Relaxed structures: amorphous Ge49Se22S18Te11

A learned potential made each cell by melting and quenching, and DFT then relaxed it at 0 K.

A cell of the glass, with its volume free (49 Ge, 18 S, 22 Se and 11 Te atoms), relaxed in r2SCAN+rVV10:
100
Lattice="13.8781 0 0 0 13.8781 0 0 0 13.8781" pbc="T T T"
Ge 9.455 7.536 0.092
Te 11.039 11.767 0.419
Te 0.558 1.023 0.486
S 9.278 5.242 0.568
Ge 0.927 10.105 0.665
Ge 13.412 5.883 0.759
Ge 4.778 12.164 0.936
Ge 6.814 1.4 1.066
Ge 1.253 3.739 1.106
Ge 8.456 9.699 1.131
Ge 11.692 7.693 1.152
Ge 6.995 5.228 1.34
Ge 11.042 2.084 1.484
Ge 12.514 9.971 1.587
Ge 12.249 13.783 1.597
Se 4.723 0.664 2.1
Ge 2.782 7.434 2.12
Te 3.628 4.941 2.332
Ge 8.787 1.898 2.55
Ge 12.04 4.208 2.48
Te 2.582 11.047 2.482
S 6.387 11.476 2.474
Ge 4.625 9.236 2.602
Se 7.384 7.874 2.672
Se 0.231 3.118 3.335
S 11.082 7.202 3.334
S 0.884 7.504 3.386
Ge 12.012 10.661 3.914
Se 8.343 3.876 4.033
Ge 9.296 8.353 4.038
Te 12.893 13.111 4.028
Se 9.613 10.712 4.103
Ge 5.885 13.162 4.063
Se 9.015 0.371 4.359
Ge 2.242 4.111 4.578
Ge 10.778 4.143 4.714
Se 3.703 12.367 5.071
Ge 1.254 6.377 5.308
Ge 7.602 1.977 5.527
Ge 5.062 1.51 5.651
Se 4.633 8.433 5.665
Ge 12.851 9.591 5.986
S 11.44 2.505 6.123
Se 1.051 10.679 6.112
Se 8.921 7.55 6.227
Te 1.975 1.714 6.322
Se 4.769 4.079 6.327
Ge 10.754 6.037 6.324
Ge 12.997 7.129 6.356
Ge 4.656 10.723 6.477
S 6.856 11.103 6.678
Ge 2.718 7.632 6.942
S 8.102 2.624 7.621
Se 12.849 13.661 7.58
Ge 5.724 5.938 7.8
S 11.616 10.302 7.831
Se 9.263 13.128 7.769
Ge 10.247 3.033 7.938
Se 5.267 0.606 7.959
Ge 2.88 3.754 8.008
Ge 1.86 9.611 8.125
Ge 6.942 12.827 8.12
Ge 0.529 1.366 8.418
S 13.665 7.237 8.488
S 3.755 10.85 8.481
Se 10.343 5.325 8.56
S 3.479 6.206 8.597
Te 13.794 3.896 8.804
Ge 12.844 11.853 9.133
Ge 11.753 8.277 9.366
Se 6.482 8.509 9.735
S 10.961 2.007 9.797
Te 6.954 4.468 10.028
Ge 9.864 13.875 9.964
Ge 0.841 10.513 10.231
Ge 3.496 2.851 10.379
Se 6.462 12.257 10.413
Te 1.88 0.602 10.542
S 11.307 12.332 10.741
Ge 8.13 9.996 10.915
Ge 7.089 6.818 11.238
Ge 7.671 0.402 11.287
Se 13.034 9.178 11.273
Ge 5.848 2.375 11.506
Ge 0.106 3.634 11.476
Se 9.433 7.401 11.545
Ge 2.756 11.562 11.695
Se 2.374 4.461 11.77
Ge 13.315 1.184 11.927
S 3.647 9.405 11.972
Ge 10.127 4.237 12.277
Se 12.494 5.45 12.306
S 10.691 2.12 13.144
S 7.033 10.089 13.124
S 0.797 11.709 13.059
Te 5.45 6.558 13.266
Te 1.469 7.594 13.647
Se 7.687 13.508 13.619
S 6.228 3.2 13.725
Ge 4.968 9.266 13.773

A cell of the glass, with its volume free (49 Ge, 18 S, 22 Se and 11 Te atoms), relaxed in r2SCAN+rVV10:
100
Lattice="13.8125 0 0 0 13.8125 0 0 0 13.8125" pbc="T T T"
Te 11.693 12.878 0.24
S 11.684 6.3 0.422
Ge 8.405 4.658 0.508
Ge 2.977 7.46 0.518
Ge 6.364 8.914 0.586
Te 9.319 2.007 0.672
Ge 13.237 10.624 0.712
Ge 1.123 13.623 0.689
Se 5.661 11.212 0.765
Ge 7.13 0.66 1.345
Ge 2.022 3.08 1.335
Ge 5.219 2.317 1.645
Ge 9.035 7.603 1.739
S 2.942 9.287 1.805
Se 10.62 9.713 2.134
Te 3.121 5.429 2.174
Te 13.316 3.394 2.342
Se 6.784 8.123 2.728
Se 0.009 7.619 3.17
Ge 10.504 13.343 3.311
Se 3.283 13.501 3.459
Ge 2.562 1.995 3.631
Se 10.07 3.96 3.579
Te 7.435 13.311 3.683
S 13.084 13.712 3.841
Te 6.514 3.769 3.929
Ge 2.051 9.119 3.939
Ge 11.674 8.72 4.033
Ge 0.442 11.632 4.035
Ge 0.279 5.4 4.277
Ge 10.217 1.746 4.627
Ge 7.8 1.712 5.113
Ge 4.211 3.159 5.066
Te 4.073 7.342 5.112
S 8.89 10.24 5.126
S 12.486 10.466 5.376
Ge 10.543 11.822 5.377
Ge 2.662 5.164 5.522
Se 8.386 6.753 5.474
S 4.756 11.063 5.512
S 1.315 2.245 5.647
Ge 10.066 4.995 5.732
Ge 13.325 0.94 5.827
Ge 3.649 13.029 5.792
Ge 10.07 8.449 6.007
Ge 1.464 12.08 6.328
Te 12.415 5.839 6.376
S 11.519 2.073 6.451
Ge 4.685 1.334 6.713
Ge 7.618 11.483 7.087
Se 6.995 1.02 7.235
S 5.667 4.659 7.287
S 9.12 3.921 7.388
S 1.77 5.242 7.602
Ge 5.085 7.744 7.586
Ge 4.21 10.14 7.57
S 1.928 10.327 7.634
Se 10.049 12.527 7.682
Se 13.766 13.355 7.664
Ge 7.663 5.792 7.884
S 7.87 9.523 8.448
Ge 10.12 9.121 8.501
Ge 3.203 6.519 8.802
S 4.266 1.815 8.896
Se 5.389 11.818 8.897
S 13.548 8.096 9.123
Ge 5.888 3.579 9.301
Ge 11.417 11.137 9.365
Ge 2.293 3.096 9.572
S 10.032 7.212 9.682
Se 12.444 4.493 9.769
Se 2.568 13.153 10.232
Ge 12.153 6.795 10.3
Ge 1.674 7.754 10.295
Se 3.896 4.865 10.483
Ge 6.996 10.695 10.569
Te 10.648 1.295 10.673
Se 2.87 9.675 10.913
Ge 0.931 11.329 10.93
Se 9.486 11.664 10.897
Ge 2.419 1.371 11.522
Se 6.571 13.324 11.543
Ge 12.593 13.405 11.524
Ge 11.297 3.587 11.651
Se 9.139 4.703 11.832
Ge 7.988 2.354 11.996
Ge 4.359 12.117 12.016
Se 12.173 9.735 12.415
Se 0.221 1.338 12.634
Ge 1.236 6.982 12.602
Ge 12.674 7.471 12.604
Se 1.056 4.622 12.686
Se 4.952 7.596 13.018
Ge 9.679 10.933 13.344
S 1.348 11.603 13.331
Te 5.949 3.875 13.403
S 8.327 8.463 13.4
Te 3.743 0.424 13.672
Ge 12.68 4.341 13.701
Ge 7.52 12.506 13.664

A cell of the glass, with its volume free (49 Ge, 18 S, 22 Se and 11 Te atoms), relaxed in r2SCAN+rVV10:
100
Lattice="13.9406 0 0 0 13.9406 0 0 0 13.9406" pbc="T T T"
Se 8.625 6.556 0.154
Ge 10.231 10.259 0.178
Ge 9.268 12.597 0.198
S 3.413 9.772 0.392
S 6.897 9.954 0.712
Te 0.768 12.903 0.694
Ge 7.378 3.115 1.133
Ge 8.709 8.643 1.24
Ge 11.478 1.765 1.457
Se 5.253 6.036 1.512
S 5.391 2.242 1.715
Se 2.146 3.817 1.821
S 11.717 10.86 1.89
Se 11.989 7.219 2.105
Ge 7.612 5.471 2.162
Ge 13.476 9.185 2.298
Se 9 1.726 2.434
Ge 4.417 4.071 2.545
Ge 8.518 13.296 2.463
Ge 1.169 1.548 2.645
Ge 3.341 10.265 2.6
Ge 5.895 10.646 2.679
Se 6.18 13.028 2.726
Ge 1.488 12.055 3.166
Te 2.644 7.778 3.404
Se 2.99 0.078 3.696
Ge 13.16 5.851 3.708
Ge 8.86 8.58 3.708
Ge 10.591 10.375 3.871
Se 11.99 13.91 4.08
Te 11.091 4.258 4.212
Ge 1.481 4.662 4.278
Ge 10.004 12.688 4.329
S 7.014 9.725 4.382
S 0.62 2.495 4.739
Te 4.748 4.264 5.119
Ge 13.648 12.375 5.11
Ge 8.949 6.486 5.22
Se 12.489 10.119 5.258
Ge 4.817 7.059 5.406
Ge 2.668 1.488 5.833
Ge 13.335 7.167 5.826
Se 2.278 10.592 5.848
S 8.161 2.544 5.887
Ge 1.708 8.254 5.865
S 9.262 12.868 6.415
S 5.253 13.777 6.543
Ge 10.938 7.384 6.62
Ge 11.76 4.041 6.709
Se 7.256 7.37 6.996
Ge 9.319 1.075 7.106
Te 0.271 4.934 7.058
S 3.154 7.094 7.127
Ge 6.642 3.53 7.318
Te 0.996 0.041 7.518
Se 11.552 1.852 7.603
Te 6.021 10.356 7.843
S 10.7 5.575 8.011
Ge 2.002 11.589 8.067
Ge 4.386 12.359 8.094
Ge 6.066 1.19 8.197
Se 10.536 9.246 8.243
Ge 12.77 10.583 8.831
S 0.351 8.662 8.853
Se 8.241 0.498 9.117
Ge 7.849 6.379 9.104
Ge 8.071 3.877 9.477
Se 2.181 3.169 9.582
Ge 4.666 9.253 9.711
Te 5.324 6.664 10.03
Ge 9.503 8.022 10.113
Ge 2.191 9.222 10.132
Te 4.784 0.024 10.203
Ge 0.2 6.595 10.187
Ge 2.062 0.717 10.324
Ge 13.586 3.515 10.308
S 10.027 4.087 10.578
S 12.146 11.099 11.018
Se 13.316 1.092 11.204
Se 6.341 3.206 11.208
Se 1.768 11.325 11.227
Ge 10.902 0.261 11.424
S 2.025 7.378 11.415
Se 8.483 9.719 11.395
Te 11.51 7.086 11.615
S 5.053 10.296 11.618
Ge 2.783 3.776 11.935
Ge 10.07 2.487 12.133
Ge 6.408 8.572 12.417
Ge 5.082 5.158 12.473
Ge 11.914 9.49 12.497
Se 0.5 4.481 12.567
Te 7.335 13.411 12.555
S 2.619 1.673 12.799
Ge 7.771 2.081 12.865
Ge 0.295 1.989 13.411
Ge 1.591 10.758 13.508
Se 0.017 8.903 13.713
S 11.186 13.8 13.771
Se 11.155 3.669 13.899

A cell of the glass, with its volume free (49 Ge, 18 S, 22 Se and 11 Te atoms), relaxed in r2SCAN+rVV10:
100
Lattice="13.7892 0 0 0 13.7892 0 0 0 13.7892" pbc="T T T"
S 4.419 3.384 0.147
Te 5.893 9.766 0.159
Se 8.084 3.935 0.344
Ge 7.001 7.343 0.297
Ge 9.514 7.722 0.272
Ge 8.687 11.78 0.524
Ge 2.056 8.483 0.985
Te 10.804 9.889 0.995
S 10.338 13.549 0.982
Ge 3.957 5.431 1.064
Ge 8.172 1.572 1.159
S 13.696 13.241 1.497
Ge 0.954 11.249 1.812
Se 5.781 0.315 2.037
Ge 3.285 0.716 2.033
Te 12.004 3.452 2.036
Ge 6.257 5.805 2.236
S 10.084 6.609 2.235
Ge 4.166 9.105 2.245
Ge 1.024 2.575 2.35
Se 1.998 5.073 2.514
Ge 12.458 6.156 2.577
Ge 0.025 8.766 2.551
Ge 11.029 12.259 2.828
S 2.629 12.392 3.09
S 5.033 7.432 3.537
Ge 10.433 8.688 3.493
Te 7.816 9.298 3.631
Ge 4.367 11.072 3.842
Ge 8.643 11.772 3.843
Ge 6.321 12.735 3.924
S 1.658 8.271 4.146
Se 8.59 2.585 4.192
Te 5.03 3.656 4.212
Ge 10.934 2.657 4.265
Te 12.047 0.281 4.562
Ge 3.275 5.912 4.646
Ge 3.871 1.501 5.335
Te 12.023 6.5 5.271
Se 0.521 3.108 5.412
S 7.961 6.018 5.398
S 13.236 10.62 5.723
Ge 12.151 4.018 5.932
Ge 1.344 9.423 6.023
Ge 6.665 4.282 6.238
Se 9.227 11.575 6.154
Te 6.135 0.258 6.271
Te 3.74 10.421 6.323
Se 1.575 13.459 6.405
Ge 10.081 0.011 6.472
Ge 8.198 2.144 6.682
S 1.59 5.802 7.13
Ge 7.374 6.982 7.321
Ge 1.011 1.829 7.383
Ge 13.707 12.086 7.381
Se 7.009 9.298 7.518
Se 3.375 2.466 7.649
S 5.558 5.732 7.698
Ge 1.097 7.825 7.896
Se 11.324 3.459 8.108
Se 10.999 9.204 8.577
Te 11.692 13.143 8.556
Ge 3.746 0.072 8.697
S 8.985 6.324 8.754
Ge 2.956 5.465 9.042
Ge 12.713 7.543 9.148
S 0.627 10.703 9.078
Se 8.468 13.444 9.261
Ge 13.548 1.724 9.61
Ge 12.276 5.103 9.633
Se 2.632 7.928 9.675
Ge 7.039 9.412 9.942
Se 8.3 3.212 10.049
Ge 9.219 8.128 10.045
S 1.78 0.375 10.137
Ge 5.796 3.1 10.137
Ge 12.239 10.661 10.336
S 5.259 0.839 10.423
Te 0.85 4.276 10.418
Se 3.978 11.293 10.404
Ge 7.486 11.747 10.644
Ge 8.805 1.184 11.095
Ge 1.601 11.955 11.06
Ge 4.725 8.956 11.347
Se 12.873 8.19 11.519
S 10.933 1.247 11.742
Se 11.022 4.872 11.667
Ge 10.632 7.19 11.896
Se 6.433 6.348 11.95
Se 9.497 11.211 11.96
Ge 5.51 12.733 12.001
Ge 2.895 2.401 12.285
Ge 6.324 3.957 12.512
Ge 11.484 12.965 12.674
S 7.53 0.572 12.84
Ge 0.442 0.288 13.163
Se 2.866 6.857 13.198
Se 2.998 0.075 13.396
Se 0.739 2.813 13.623
S 1.878 10.443 13.633

A cell of the glass, with its volume free (49 Ge, 18 S, 22 Se and 11 Te atoms), relaxed in r2SCAN+rVV10:
100
Lattice="13.7362 0 0 0 13.7362 0 0 0 13.7362" pbc="T T T"
S 7.958 3.924 0.016
Ge 11.016 10.125 0.139
Se 4.062 13.383 0.066
S 11.238 2.888 0.58
Ge 12.543 4.977 0.572
Te 6.702 8.492 0.933
Ge 5.646 12.089 1.218
Se 9.2 10.963 1.638
Ge 9.565 1.773 1.683
Te 10.418 6.848 1.698
Ge 6.29 6.072 1.826
S 0.554 1.514 1.882
Ge 3.873 10.355 1.881
Ge 13.406 9.855 2.376
Te 1.131 7.416 2.454
Ge 0.305 3.83 2.651
Te 1.709 11.674 2.717
Se 10.807 13.644 2.703
Se 6.636 13.716 2.721
S 4.039 2.92 2.769
Ge 8.537 5.506 2.927
Ge 12.673 1.163 3.432
Ge 3.457 8.344 3.356
Se 8.751 3.146 3.464
Se 4.864 6.436 3.765
Ge 5.017 1.28 3.909
S 12.331 3.216 4.118
Ge 2.347 3.525 4.224
Ge 7.067 8.311 4.766
Se 12.929 9.996 4.835
S 5.43 10.746 4.765
S 3.562 13.608 4.805
Ge 10.853 7.743 4.925
S 12.658 6.194 4.999
Se 8.65 6.214 5.248
Se 13.679 13.687 5.273
Ge 1.37 11.077 5.4
Ge 7.246 12.159 5.428
Ge 1.978 1.365 5.466
Se 6.493 1.978 5.626
Se 2.653 8.742 5.575
Ge 10.777 11.807 5.594
Se 8.857 10.088 5.692
Ge 2.702 5.301 6.063
Se 9.759 0.425 6.621
Ge 4.521 10.076 6.783
Ge 12.008 1.807 6.866
S 6.101 8.187 7.042
Ge 12.826 5.502 7.081
S 4.642 4.535 7.212
Se 0.925 4.035 7.343
Ge 5.102 2.256 7.537
Ge 10.929 8.106 7.527
S 6.629 12.343 7.728
Ge 2.775 1.306 7.826
Se 10.943 4.155 7.801
Te 11.458 10.76 8.111
Ge 0.661 12.028 8.133
Ge 7.857 9.456 8.298
S 3.014 12.849 8.29
Ge 8.399 13.522 8.494
Se 12.961 7.299 8.605
Ge 5.615 6.227 8.774
Se 9.134 7.447 8.936
Te 13.027 0.541 9.148
Ge 6.835 1.564 9.265
Te 3.237 7.458 9.458
Se 7.623 3.731 9.789
Ge 1.559 2.009 9.862
Ge 9.632 11.786 9.928
Ge 11.623 3.402 10.082
Se 1.181 10.637 10.128
Ge 0.305 4.068 10.521
Te 5.975 9.742 10.519
Se 3.942 3.605 10.639
Ge 12.674 9.872 10.658
Ge 3.255 12.543 10.726
S 5.792 0.206 10.772
Ge 2.414 5.454 10.868
S 2.017 0.594 11.541
Se 10.593 5.13 11.564
Ge 8.134 10.637 11.595
S 9.376 1.271 11.808
Ge 8.907 3.483 11.773
S 6.311 6.119 11.754
Te 11.482 12.158 11.864
S 9.662 9.031 12.201
Ge 4.926 7.937 12.337
Te 13.047 7.639 12.428
Ge 5.645 1.246 12.814
Se 0.475 3.438 12.893
Ge 3.872 3.029 13.071
S 2.816 5.963 13.101
Ge 8.652 7.026 13.166
Te 2.693 10.069 13.238
Ge 12.918 1.36 13.53
Ge 5.787 4.71 13.453
Ge 8.037 0.744 13.611
Ge 1.545 7.776 13.605
Ge 7.862 11.965 13.734

A cell of the glass, with its volume free (49 Ge, 18 S, 22 Se and 11 Te atoms), relaxed in r2SCAN+rVV10:
100
Lattice="13.8327 0 0 0 13.8327 0 0 0 13.8327" pbc="T T T"
Ge 13.237 7.12 0.043
Ge 5.753 0.484 0.097
S 6.834 5.49 0.293
Ge 11.9 1.743 0.444
S 13.229 11.474 0.724
Se 6.735 12.154 0.829
Se 1.482 8.637 0.865
Ge 11.568 4.245 1.134
Te 10.235 0.008 1.566
Ge 9.503 6.877 1.557
Se 5.164 8.416 1.612
Se 2.646 12.129 1.671
S 4.435 0.852 1.831
Ge 0.89 3.085 2.02
Ge 3.073 7.02 1.976
Se 13.637 5.287 2.103
Te 11.877 8.266 2.101
Ge 4.477 3.194 2.167
Ge 0.912 10.596 2.15
Ge 9.828 10.126 2.361
Se 13.227 1.342 2.528
Ge 5.747 6.057 2.454
Se 9.995 4.772 2.971
Ge 7.804 12.736 3.264
Se 6.592 3.048 3.378
Se 7.412 6.843 4.024
Ge 11.404 10.909 4.125
Te 2.445 3.228 4.15
Ge 6.399 0.823 4.317
S 3.547 10.181 4.274
Ge 13.784 10.36 4.465
S 6.854 10.991 4.65
Ge 1.706 0.629 4.688
Ge 11.716 5.692 4.682
Se 9.921 9.077 4.695
Se 0.436 8.142 5.134
Ge 8.041 4.763 5.15
Se 3.887 6.542 5.191
Ge 4.219 0.048 5.417
Se 12.007 3.328 5.359
Ge 2.74 8.572 5.591
Ge 4.84 11.43 5.714
Te 10.48 12.712 5.82
S 0.828 11.784 6.04
Se 7.904 1.494 6.118
Ge 8.537 10.724 6.417
Se 9.842 6.399 6.479
S 6.227 4.66 7.119
S 0.984 5.417 7.118
Ge 13.402 3.661 7.198
Te 0.996 1.393 7.317
Se 6.557 8.261 7.436
Ge 3.351 2.885 7.466
Ge 4.698 6.431 7.525
S 4.445 0.654 7.665
S 2.91 9.058 7.745
Ge 4.917 10.174 7.911
Ge 6.755 0.642 7.982
Ge 10.776 9.056 8.088
Ge 0.158 11.125 8.124
Se 7.29 12.249 8.313
Ge 11.688 12.498 8.254
Ge 9.895 5.26 8.534
Se 10.372 0.721 8.636
Ge 13.258 8.748 8.8
Ge 7.541 4.476 8.987
Ge 1.017 6.657 9.058
Ge 12 4.035 9.167
S 10.432 11.008 9.504
S 1.682 12.049 9.489
Ge 7.359 7.928 9.73
Ge 6.898 2.267 9.844
Se 3.061 3.475 9.916
Ge 3.457 6.392 10.057
Te 9.918 7.42 10.134
Ge 11.555 1.931 10.265
Ge 5.173 11.03 10.281
S 6.609 5.901 10.509
Se 13.576 0.779 10.625
Te 13.325 5.43 10.825
S 7.062 9.769 10.875
Ge 4.956 2.773 11.261
Te 3.525 9.085 11.359
Te 13.164 9.334 11.428
Ge 1.571 10.861 11.489
S 8.59 13.113 11.533
Ge 8.302 1.479 11.696
Ge 11.49 11.552 11.687
Se 4.539 0.385 11.906
S 10.265 2.54 12.021
Ge 0.038 0.82 13.036
S 9.894 10.477 13.073
Te 3.226 5.948 13.151
Ge 5.606 7.442 13.165
Te 1.706 2.84 13.39
Se 10.702 5.803 13.381
Ge 5.088 3.978 13.6
Ge 8.963 12.438 13.621
Ge 1.209 12.479 13.555
S 7.424 1.985 13.737
